Relaxed structures from a DFT study of interstitial H near the interface of SiO2 on 4H-SiC(1-100)

They can include metastable forms and reference structures, such as a clean host or a free molecule. Learned potentials proposed many of the starting structures, and made any amorphous part.

A periodic cell (C80H5O69Si112, charge -1), relaxed in r2SCAN:
266
Lattice="12.3112 0 0 0 10.0772 0 -0.1149 0.7693 25.09" pbc="T T T"
Si 7.625 5.183 0.194
Si 4.526 5.3 0.175
C 7.762 7.089 0.205
C 1.488 7.206 0.231
C 4.605 7.214 0.154
H 3.035 10.057 0.175
Si 1.478 5.316 0.32
Si 10.75 5.165 0.361
C 10.744 7.057 0.374
Si 6.095 2.717 1.143
Si 3.026 2.808 1.133
C 6.073 4.601 1.058
C 9.154 4.566 1.139
Si 3.055 7.789 1.127
Si 6.163 7.796 1.054
Si 9.185 2.722 1.233
Si 12.296 2.675 1.163
C 12.301 4.562 1.185
C 3.034 4.703 1.191
Si 9.214 7.783 1.198
Si 12.282 7.786 1.184
C 3.043 9.658 1.198
C 6.167 9.68 1.163
C 9.192 9.679 1.182
C 12.235 9.664 1.193
Si 1.499 0.222 2.046
Si 4.592 0.231 2.027
C 1.527 2.115 2.037
C 4.551 2.13 2.011
Si 7.664 0.217 2.094
Si 10.724 0.213 2.1
C 7.633 2.114 2.072
C 10.744 2.108 2.077
Si 6.108 5.247 2.883
Si 9.179 5.242 2.925
C 6.147 7.147 2.856
C 12.285 7.133 2.945
C 3.051 7.17 2.918
Si 12.281 5.231 2.958
Si 3.044 5.282 2.955
C 9.207 7.139 2.951
Si 1.511 2.739 3.823
Si 4.569 2.742 3.806
Si 7.649 2.738 3.836
Si 10.74 2.735 3.842
C 1.509 4.629 3.848
C 4.583 4.633 3.813
C 7.642 4.626 3.809
C 10.726 4.623 3.825
Si 1.511 7.779 3.829
Si 4.6 7.785 3.787
Si 7.663 7.768 3.817
Si 10.746 7.764 3.843
C 1.498 9.667 3.824
C 4.593 9.673 3.807
C 7.667 9.656 3.85
C 10.735 9.653 3.857
Si 3.045 0.219 4.705
Si 6.122 0.222 4.715
Si 9.201 0.216 4.741
Si 12.278 0.218 4.73
C 3.041 2.115 4.704
C 6.109 2.116 4.696
C 9.198 2.114 4.722
C 12.281 2.116 4.715
Si 1.5 5.262 5.626
Si 4.584 5.263 5.595
Si 7.654 5.262 5.598
Si 10.731 5.26 5.61
C 1.505 7.157 5.611
C 4.592 7.161 5.575
C 7.663 7.154 5.593
C 10.741 7.152 5.615
Si 3.037 2.743 6.481
Si 6.119 2.743 6.47
Si 9.204 2.744 6.502
Si 12.273 2.744 6.493
C 3.045 4.635 6.501
C 6.116 4.631 6.476
C 9.198 4.634 6.494
C 12.263 4.634 6.507
Si 3.051 7.78 6.489
Si 6.128 7.784 6.48
Si 9.201 7.782 6.501
Si 12.274 7.779 6.513
C 3.041 9.669 6.482
C 6.126 9.672 6.484
C 9.208 9.67 6.508
C 12.276 9.667 6.503
C 4.58 2.12 7.332
Si 4.583 0.226 7.362
Si 7.667 0.229 7.382
Si 10.746 0.228 7.408
C 1.492 2.119 7.367
C 7.658 2.123 7.358
C 10.75 2.127 7.398
Si 1.501 10.301 7.386
C 6.134 7.16 8.246
Si 3.045 5.264 8.294
Si 6.117 5.266 8.255
Si 9.197 5.269 8.286
Si 12.251 5.266 8.299
C 3.05 7.16 8.273
C 9.201 7.163 8.276
C 12.265 7.158 8.296
Si 1.482 2.737 9.146
Si 4.586 2.753 9.093
Si 7.659 2.756 9.135
C 7.65 4.647 9.127
Si 4.611 7.78 9.145
C 4.591 9.663 9.123
C 7.674 9.678 9.149
Si 10.747 2.754 9.195
C 1.48 4.629 9.161
C 4.594 4.642 9.172
C 10.718 4.648 9.227
Si 1.504 7.784 9.167
Si 7.663 7.793 9.161
Si 10.721 7.789 9.198
C 1.495 9.67 9.164
C 10.751 9.676 9.184
C 3.046 2.091 9.928
C 6.099 2.127 9.954
C 9.202 2.12 10.002
Si 3.056 10.272 10.018
Si 6.125 10.336 9.995
C -0.019 2.136 10.122
Si -0.031 10.31 10.101
Si 9.211 10.325 10.059
Si 1.471 5.272 10.936
Si 7.622 5.274 10.908
C 1.505 7.165 10.945
C 4.654 7.17 10.926
C 7.656 7.191 10.947
Si 4.649 5.26 11.001
C 10.691 7.193 11.005
Si 10.696 5.289 11.053
Si 3.031 2.736 11.638
Si 6.087 2.728 11.734
Si 9.169 2.712 11.788
C 3.02 4.627 11.754
C 9.114 4.582 11.812
Si 3.104 7.74 11.781
Si -0.049 7.8 11.825
Si 6.154 7.92 11.796
C 3.073 9.611 11.795
C 6.142 9.784 11.76
C 6.176 4.58 11.865
C 12.254 4.681 11.945
Si 9.146 7.885 11.874
C -0.027 9.662 11.896
C 9.206 9.762 11.854
Si -0.026 2.782 11.954
C 4.511 2.14 12.6
C 7.605 2.263 12.632
Si 7.644 0.44 12.699
C 1.609 2.071 12.685
C 10.713 2.119 12.721
Si 1.568 10.235 12.71
Si 4.588 10.339 12.655
Si 10.751 10.326 12.813
O 8.725 4.781 13.22
O 3.29 6.954 13.228
O 12.21 7.131 13.325
Si 2.981 5.363 13.462
O 8.907 7.585 13.492
O 6.291 7.722 13.454
Si 7.178 4.165 13.592
Si 0.065 5.534 13.633
H 10.622 2.526 13.738
O 2.136 2.545 13.98
H 6.216 6.337 14.122
H 4.62 9.867 14.053
Si 3.791 2.8 14.162
O 1.552 5.285 14.198
O 1.734 9.613 14.201
O 7.645 9.833 14.19
O 3.991 4.438 14.346
Si 7.64 8.215 14.322
O 10.829 9.816 14.381
O 6.727 5.611 14.534
O 11.388 5.111 14.839
O 6.612 3.462 14.97
O 4.214 2.074 15.51
Si 1.796 8.877 15.646
O 2.789 7.585 15.753
O 7.585 7.897 15.892
Si 11.184 9.35 15.904
Si 6.218 4.787 16.05
O 0.246 8.472 15.968
O 5.113 6.14 16.301
O 11.073 3.044 16.413
Si 11.39 4.638 16.388
O 9.945 8.591 16.602
O 2.374 9.99 16.683
O 11.483 0.543 16.848
O 7.619 5.071 16.833
Si 4.075 7.273 16.753
Si 4.293 2.735 16.99
O 4.693 8.804 17.015
O 0.532 4.84 17.111
O 2.997 3.695 17.183
O 5.514 3.739 17.163
O 10.243 5.388 17.222
Si 8.463 8.3 17.21
Si 11.691 1.982 17.468
Si 3.696 9.969 17.635
O 0.928 2.331 17.765
O 4.303 1.376 17.897
Si 1.565 3.823 17.862
Si 8.753 5.419 17.873
O 7.763 9.591 17.961
O 3.369 6.89 18.186
O 8.533 7.019 18.237
O 10.99 2.152 18.912
O 8.713 4.306 19.084
O 3.242 9.421 19.096
O 1.782 4.283 19.398
Si 3.372 7.852 19.487
Si 7.995 10.16 19.488
O 9.573 9.75 19.607
O 7.849 1.733 19.793
O 4.816 7.655 20.179
Si 8.495 3.22 20.286
O 11.702 8.149 20.33
O 2.084 7.503 20.391
Si 11.24 2.159 20.512
O 6.992 9.271 20.463
Si 10.668 9.356 20.722
Si 1.171 4.316 20.885
O 0.154 3.067 21.038
Si 0.62 7.319 21.039
O 11.507 10.716 21.022
O 9.86 2.793 21.063
O 0.358 5.716 21.081
Si 6.101 8.024 21.07
O 6.951 6.657 21.27
O 7.769 4.154 21.45
O 9.682 8.956 21.933
O 2.405 4.131 21.961
Si 7.811 5.618 22.173
O 9.252 6.403 22.372
O 0.654 7.911 22.535
O 5.489 8.341 22.532
Si 9.382 7.882 23.066
O 2.938 8.993 23.114
Si 2.728 4.519 23.496
Si 1.404 8.806 23.629
Si 4.476 8.944 23.608
O 7.319 5.459 23.729
O 0.757 10.318 23.678
O 4.971 10.51 23.735
O 4.08 5.434 23.757
O 7.644 0.921 23.863
O 10.49 0.89 23.89
O 1.448 5.438 23.914
O 8.008 8.251 23.902
H 10.697 5.506 24.046
O 10.662 8.132 24.042
Si 6.168 1.139 24.558
Si 11.98 1.058 24.563
Si 9.068 1.229 24.604
O 2.852 3.278 24.578
O -0.095 2.678 24.771
O 5.954 2.748 24.752
O 9.079 2.852 24.82

A periodic cell (C80H5O69Si112, charge -1), relaxed in r2SCAN:
266
Lattice="12.3112 0 0 0 10.0772 0 -0.1149 0.7693 25.09" pbc="T T T"
Si 7.625 5.173 0.19
Si 4.53 5.286 0.175
C 7.763 7.078 0.204
C 1.49 7.191 0.232
C 4.608 7.2 0.152
H 3.037 10.041 0.173
Si 1.48 5.3 0.315
Si 10.75 5.15 0.352
C 10.745 7.043 0.37
Si 6.097 2.701 1.141
Si 3.029 2.792 1.129
C 9.154 4.55 1.131
C 6.076 4.586 1.056
Si 3.057 7.772 1.127
Si 6.164 7.781 1.054
Si 9.185 2.706 1.23
Si 12.296 2.659 1.161
C 12.3 4.545 1.176
C 3.036 4.686 1.186
Si 9.215 7.767 1.198
Si 12.282 7.769 1.183
C 3.044 9.641 1.197
C 12.235 9.647 1.193
C 6.168 9.665 1.16
C 9.193 9.663 1.18
Si 1.5 0.204 2.043
Si 4.593 0.213 2.025
C 1.529 2.097 2.033
C 4.553 2.112 2.008
Si 7.665 0.199 2.093
Si 10.723 0.195 2.099
C 7.634 2.096 2.071
C 10.743 2.09 2.075
Si 6.11 5.228 2.879
Si 9.179 5.222 2.92
Si 3.045 5.262 2.949
C 6.148 7.128 2.853
C 9.206 7.119 2.947
C 12.284 7.113 2.941
C 3.053 7.15 2.915
Si 12.279 5.211 2.95
Si 1.512 2.718 3.82
Si 4.571 2.722 3.805
Si 7.65 2.717 3.835
Si 10.739 2.714 3.841
C 1.508 4.607 3.836
C 4.585 4.612 3.807
C 7.643 4.605 3.804
C 10.724 4.602 3.819
Si 7.662 7.747 3.815
Si 10.745 7.743 3.84
Si 1.511 7.759 3.824
Si 4.602 7.764 3.785
C 1.499 9.647 3.82
C 7.667 9.635 3.848
C 4.594 9.653 3.804
C 10.733 9.632 3.855
Si 3.046 0.197 4.702
Si 6.122 0.199 4.715
Si 9.2 0.193 4.741
Si 12.278 0.196 4.725
C 3.044 2.093 4.703
C 6.111 2.093 4.697
C 9.196 2.091 4.723
C 12.281 2.093 4.71
Si 1.497 5.238 5.61
Si 4.585 5.24 5.589
Si 7.654 5.237 5.593
Si 10.727 5.236 5.604
C 1.505 7.133 5.603
C 4.593 7.137 5.57
C 7.662 7.13 5.589
C 10.738 7.128 5.61
Si 3.04 2.719 6.481
Si 6.121 2.718 6.473
Si 9.2 2.718 6.505
Si 12.271 2.719 6.489
C 3.039 4.609 6.48
C 6.119 4.606 6.471
C 9.193 4.607 6.491
C 12.262 4.608 6.491
Si 3.051 7.757 6.481
Si 6.129 7.758 6.479
Si 9.199 7.755 6.5
Si 12.273 7.754 6.504
C 3.043 9.646 6.478
C 6.127 9.646 6.483
C 9.205 9.644 6.508
C 12.276 9.642 6.497
C 4.587 2.093 7.341
C 1.493 2.094 7.362
C 7.654 2.096 7.37
C 10.746 2.098 7.396
Si 1.502 10.276 7.38
Si 4.585 10.277 7.361
Si 7.664 10.278 7.387
Si 10.745 10.277 7.402
C 6.134 7.132 8.245
Si 3.032 5.238 8.263
Si 6.121 5.238 8.251
Si 9.191 5.238 8.286
Si 12.25 5.237 8.279
C 3.05 7.135 8.261
C 9.198 7.133 8.273
C 12.264 7.13 8.283
Si 1.481 2.714 9.138
Si 4.598 2.719 9.108
C 1.475 4.604 9.145
C 4.575 4.608 9.122
C 7.649 4.614 9.145
Si 4.61 7.759 9.139
C 4.591 9.643 9.122
Si 7.654 2.726 9.155
Si 10.744 2.723 9.192
C 10.724 4.613 9.2
Si 1.502 7.757 9.154
Si 7.661 7.758 9.168
Si 10.721 7.755 9.19
C 1.496 9.645 9.155
C 7.668 9.646 9.155
C 10.752 9.645 9.175
C 3.047 2.066 9.925
C 6.112 2.106 10.025
C 9.194 2.08 10.016
Si 3.054 10.248 10.015
Si 6.122 10.294 10.018
C -0.02 2.111 10.113
Si -0.031 10.284 10.09
Si 9.212 10.278 10.056
Si 1.454 5.248 10.923
Si 4.577 5.247 10.898
Si 7.631 5.248 10.939
C 1.502 7.141 10.928
C 4.635 7.14 10.909
C 7.664 7.15 10.948
Si 10.697 5.247 11.016
C 10.701 7.148 10.988
Si 3.032 2.718 11.629
C 3.005 4.607 11.73
Si 6.085 2.747 11.826
Si 9.195 2.692 11.789
C 6.084 4.608 11.762
C 9.13 4.551 11.818
Si 3.095 7.721 11.768
Si -0.047 7.774 11.807
Si 6.152 7.809 11.839
C 3.066 9.591 11.795
C 6.123 9.683 11.77
C 9.225 9.681 11.839
Si -0.028 2.765 11.943
C 12.244 4.661 11.94
Si 9.166 7.811 11.878
C -0.026 9.636 11.88
C 4.504 2.111 12.621
C 1.603 2.062 12.663
C 7.637 2.121 12.686
C 10.725 2.087 12.714
Si 1.56 10.234 12.692
Si 4.586 10.299 12.666
Si 7.651 10.328 12.666
H 6.091 4.959 12.806
Si 10.754 10.298 12.794
O 3.277 6.948 13.218
O 9.011 4.803 13.254
O 12.226 7.125 13.311
Si 2.985 5.356 13.439
O 6.343 7.486 13.465
O 8.949 7.522 13.499
Si 0.064 5.529 13.632
H 10.637 2.475 13.741
O 2.108 2.535 13.968
O 7.657 2.593 14.05
Si 3.755 2.798 14.146
H 4.61 9.822 14.064
O 1.559 5.271 14.178
O 1.716 9.701 14.214
O 7.608 9.689 14.171
O 3.989 4.425 14.32
Si 7.634 8.059 14.328
O 10.835 9.831 14.367
Si 8.316 4.052 14.658
O 6.797 4.897 14.88
O 11.419 5.155 14.867
O 4.202 2.089 15.499
O 2.785 7.708 15.731
Si 1.763 8.972 15.653
O 7.65 7.802 15.929
Si 11.194 9.406 15.894
O 0.237 8.502 15.959
Si 6.159 5.111 16.337
O 5.083 6.357 16.325
Si 11.329 4.676 16.403
O 11.092 3.077 16.459
O 9.951 8.683 16.597
O 2.303 10.074 16.728
O 11.551 0.592 16.823
Si 4.022 7.47 16.773
Si 4.229 2.824 16.941
O 5.507 3.771 17.013
O 4.647 8.979 17.047
O 2.974 3.832 17.121
O 0.467 4.908 17.167
O 10.181 5.458 17.214
Si 8.505 8.343 17.235
O 7.345 5.364 17.387
Si 11.732 2.017 17.485
Si 3.621 10.108 17.683
O 0.968 2.393 17.776
O 4.208 1.526 17.926
Si 1.549 3.909 17.855
Si 8.786 5.538 18.034
O 7.769 9.634 17.957
O 3.324 7.038 18.185
O 8.705 7.164 18.361
O 11.033 2.134 18.935
O 8.867 4.36 19.179
O 3.216 9.539 19.151
O 1.83 4.33 19.394
Si 3.357 7.961 19.516
Si 8.014 10.196 19.488
O 9.591 9.795 19.616
O 7.878 1.773 19.795
O 4.819 7.734 20.161
Si 8.551 3.236 20.324
O 11.699 8.153 20.334
O 2.088 7.567 20.419
Si 11.278 2.153 20.533
O 7.013 9.301 20.467
Si 10.676 9.369 20.729
Si 1.204 4.332 20.876
O 0.195 3.076 21.027
Si 0.62 7.335 21.046
O 11.541 10.709 21.048
O 9.899 2.771 21.109
O 0.385 5.729 21.073
Si 6.115 8.053 21.063
O 6.945 6.666 21.249
O 7.782 4.157 21.467
O 9.681 8.965 21.934
O 2.433 4.137 21.953
Si 7.805 5.633 22.168
O 9.246 6.414 22.363
O 0.64 7.907 22.549
O 5.499 8.342 22.53
Si 9.381 7.888 23.064
O 2.94 8.974 23.112
Si 2.74 4.51 23.494
Si 1.407 8.797 23.635
Si 4.479 8.932 23.608
O 7.308 5.471 23.72
O 0.767 10.31 23.684
O 4.967 10.5 23.736
O 4.092 5.423 23.755
O 7.645 0.908 23.86
O 10.492 0.876 23.89
O 1.456 5.426 23.908
O 8.007 8.248 23.902
H 10.694 5.497 24.035
O 10.66 8.128 24.041
Si 11.982 1.044 24.564
Si 6.17 1.125 24.557
Si 9.069 1.214 24.602
O 2.858 3.265 24.572
O 5.957 2.735 24.75
O -0.095 2.664 24.769
O 9.079 2.836 24.816

A periodic cell (C80H5O69Si112, charge -1), relaxed in r2SCAN:
266
Lattice="12.3112 0 0 0 10.0772 0 -0.1149 0.7693 25.09" pbc="T T T"
Si 7.624 5.166 0.197
Si 4.528 5.278 0.183
C 7.761 7.07 0.207
C 1.485 7.18 0.239
C 4.601 7.19 0.163
H 3.028 10.027 0.173
Si 1.476 5.289 0.316
Si 10.746 5.14 0.358
C 10.742 7.031 0.382
Si 6.093 2.689 1.14
Si 3.024 2.779 1.126
C 9.15 4.537 1.131
C 6.074 4.574 1.053
Si 3.049 7.76 1.138
Si 6.16 7.771 1.061
Si 12.291 2.647 1.161
Si 9.181 2.693 1.229
C 12.298 4.532 1.174
C 3.03 4.673 1.183
Si 9.212 7.756 1.205
Si 12.278 7.757 1.193
C 3.037 9.628 1.196
C 12.229 9.635 1.192
C 6.164 9.653 1.159
C 9.189 9.651 1.179
Si 1.493 0.191 2.045
Si 4.587 0.201 2.025
C 1.523 2.084 2.029
C 4.547 2.099 2.001
Si 7.66 0.187 2.095
Si 10.719 0.183 2.101
C 7.63 2.083 2.066
C 10.739 2.078 2.072
Si 6.105 5.214 2.881
Si 9.175 5.209 2.923
C 3.043 7.135 2.916
C 6.143 7.114 2.852
C 9.202 7.105 2.947
C 12.278 7.098 2.943
Si 3.038 5.247 2.952
Si 12.276 5.198 2.954
Si 1.505 2.703 3.821
Si 4.564 2.705 3.801
Si 7.644 2.701 3.832
Si 10.734 2.7 3.84
C 1.503 4.592 3.841
C 4.577 4.596 3.802
C 7.638 4.589 3.8
C 10.721 4.587 3.818
Si 1.502 7.744 3.829
Si 4.592 7.749 3.785
Si 7.659 7.732 3.816
Si 10.739 7.728 3.844
C 1.489 9.632 3.817
C 4.587 9.637 3.799
C 7.661 9.62 3.843
C 10.729 9.617 3.851
Si 3.037 0.178 4.699
Si 6.115 0.18 4.712
Si 9.196 0.175 4.738
Si 12.271 0.179 4.729
C 3.034 2.076 4.696
C 6.104 2.072 4.684
C 9.193 2.075 4.717
C 12.273 2.078 4.712
Si 1.492 5.224 5.621
Si 4.577 5.223 5.586
Si 7.646 5.222 5.591
Si 10.723 5.223 5.605
C 1.492 7.117 5.6
C 4.582 7.12 5.56
C 7.658 7.113 5.581
C 10.732 7.112 5.609
Si 3.031 2.702 6.475
Si 6.112 2.697 6.458
Si 9.194 2.704 6.499
Si 12.263 2.701 6.494
C 3.038 4.59 6.49
C 6.107 4.577 6.455
C 9.191 4.591 6.484
C 12.255 4.59 6.499
Si 3.04 7.736 6.48
Si 6.121 7.734 6.466
Si 9.19 7.736 6.506
Si 12.263 7.736 6.51
C 3.029 9.625 6.467
C 6.12 9.627 6.479
C 9.204 9.626 6.497
C 12.266 9.626 6.5
C 4.575 2.075 7.318
C 7.65 2.079 7.348
C 1.484 2.074 7.362
C 10.735 2.082 7.403
Si 1.496 10.253 7.381
Si 4.567 10.261 7.351
Si 7.669 10.265 7.375
Si 10.733 10.257 7.407
Si 6.106 5.211 8.229
C 3.042 7.118 8.247
C 6.123 7.083 8.198
Si 3.042 5.23 8.281
Si 9.184 5.238 8.272
Si 12.243 5.224 8.288
C 9.174 7.124 8.273
C 12.249 7.114 8.294
Si 1.474 2.693 9.136
Si 4.587 2.683 9.085
Si 7.638 2.687 9.132
C 7.638 4.577 9.101
Si 1.504 7.733 9.148
Si 4.649 7.755 9.135
C 4.547 9.634 9.096
C 7.71 9.663 9.127
Si 10.733 2.709 9.199
C 1.472 4.582 9.15
C 4.59 4.572 9.161
C 10.71 4.601 9.215
Si 10.691 7.739 9.192
Si 7.575 7.786 9.191
C 1.481 9.621 9.16
C 10.745 9.628 9.187
C 3.034 2.041 9.921
C 6.093 2.035 9.955
C 9.185 2.074 10.038
Si 3.044 10.222 10.001
Si 6.12 10.152 10
C -0.029 2.09 10.12
Si -0.038 10.258 10.09
Si 9.207 10.268 10.055
Si 1.465 5.225 10.919
Si 7.637 5.212 10.851
C 1.494 7.114 10.935
C 4.557 7.052 10.869
Si 4.621 5.197 10.971
Si 10.698 5.25 11.025
C 7.715 7.073 10.958
C 10.683 7.141 11.015
Si 6.12 7.974 11.208
Si 3.019 2.682 11.619
Si 6.052 2.646 11.699
C 3.009 4.563 11.749
Si 9.2 2.667 11.81
C 9.114 4.535 11.783
Si 3.093 7.68 11.77
Si -0.051 7.753 11.806
C 3.067 9.555 11.794
C 6.125 9.712 11.847
Si -0.029 2.737 11.944
C 6.188 4.533 11.862
C 12.247 4.635 11.939
Si 9.131 7.796 11.909
C -0.033 9.614 11.894
C 9.202 9.677 11.86
C 4.499 2.08 12.598
C 7.59 2.108 12.643
C 1.6 2.03 12.667
C 10.724 2.061 12.743
Si 1.562 10.204 12.686
Si 4.573 10.262 12.688
Si 7.637 10.323 12.711
Si 10.748 10.261 12.811
O 8.689 4.926 13.16
O 3.274 6.911 13.236
O 12.232 7.102 13.319
Si 2.97 5.32 13.441
Si 7.146 4.419 13.506
Si 0.07 5.505 13.613
O 8.894 7.562 13.55
H 10.654 2.462 13.764
O 7.292 2.823 13.907
O 6.249 7.641 13.943
O 2.119 2.499 13.973
Si 3.764 2.771 14.123
H 4.545 9.835 14.101
O 1.549 5.235 14.202
O 1.719 9.694 14.223
O 3.991 4.404 14.331
H 5.954 6.787 14.274
O 7.672 9.78 14.26
O 10.818 9.762 14.391
Si 7.697 8.171 14.485
O 11.381 5.115 14.826
O 6.621 5.13 14.852
O 4.23 2.102 15.499
Si 1.805 8.991 15.664
O 2.853 7.742 15.754
Si 11.255 9.419 15.917
O 0.289 8.502 15.999
O 7.81 7.861 16.065
Si 11.383 4.729 16.391
Si 6.168 5.154 16.41
O 11.056 3.148 16.508
O 5.14 6.413 16.49
O 11.653 0.679 16.715
O 2.335 10.104 16.737
Si 4.041 7.536 16.847
O 10.078 8.751 16.782
Si 4.248 2.853 16.926
O 5.559 3.778 16.996
O 3.029 3.901 17.112
O 0.517 4.976 17.129
O 4.676 9.033 17.119
O 7.511 5.298 17.245
O 10.202 5.512 17.153
Si 8.617 8.393 17.371
Si 11.771 2.061 17.466
O 1 2.475 17.73
Si 3.628 10.161 17.72
Si 1.597 3.978 17.836
O 4.213 1.584 17.943
O 7.81 9.659 18.045
Si 8.86 5.561 18.053
O 3.3 7.107 18.231
O 8.741 7.154 18.455
O 11.095 2.089 18.928
O 8.924 4.368 19.169
O 3.204 9.607 19.189
O 1.867 4.388 19.375
Si 3.363 8.031 19.565
Si 8.045 10.23 19.571
O 9.624 9.834 19.668
O 7.907 1.809 19.836
O 4.847 7.809 20.158
Si 8.601 3.263 20.343
O 11.723 8.175 20.341
Si 11.333 2.157 20.529
O 2.113 7.616 20.476
O 7.044 9.337 20.544
Si 10.714 9.389 20.772
Si 1.244 4.361 20.864
O 0.253 3.09 20.983
O 11.588 0.65 21.079
O 9.962 2.802 21.094
O 0.408 5.747 21.054
Si 0.634 7.354 21.069
Si 6.13 8.077 21.1
O 6.948 6.678 21.245
O 7.82 4.187 21.457
O 2.464 4.16 21.941
O 9.71 8.979 21.959
Si 7.819 5.657 22.175
O 9.259 6.434 22.351
O 0.623 7.904 22.574
O 5.493 8.319 22.558
Si 9.393 7.896 23.08
O 2.934 8.963 23.117
Si 2.749 4.513 23.497
Si 4.469 8.923 23.631
O 7.319 5.474 23.716
Si 1.404 8.793 23.656
O 0.766 10.306 23.687
O 4.963 10.49 23.734
O 4.098 5.423 23.757
O 7.642 0.897 23.857
O 10.488 0.869 23.888
O 1.457 5.423 23.9
O 8.01 8.24 23.903
H 10.687 5.497 24.037
O 10.668 8.125 24.056
Si 11.976 1.035 24.57
Si 6.167 1.114 24.559
Si 9.065 1.203 24.606
O 2.857 3.26 24.563
O 5.954 2.725 24.745
O -0.1 2.655 24.765
O 9.075 2.826 24.813
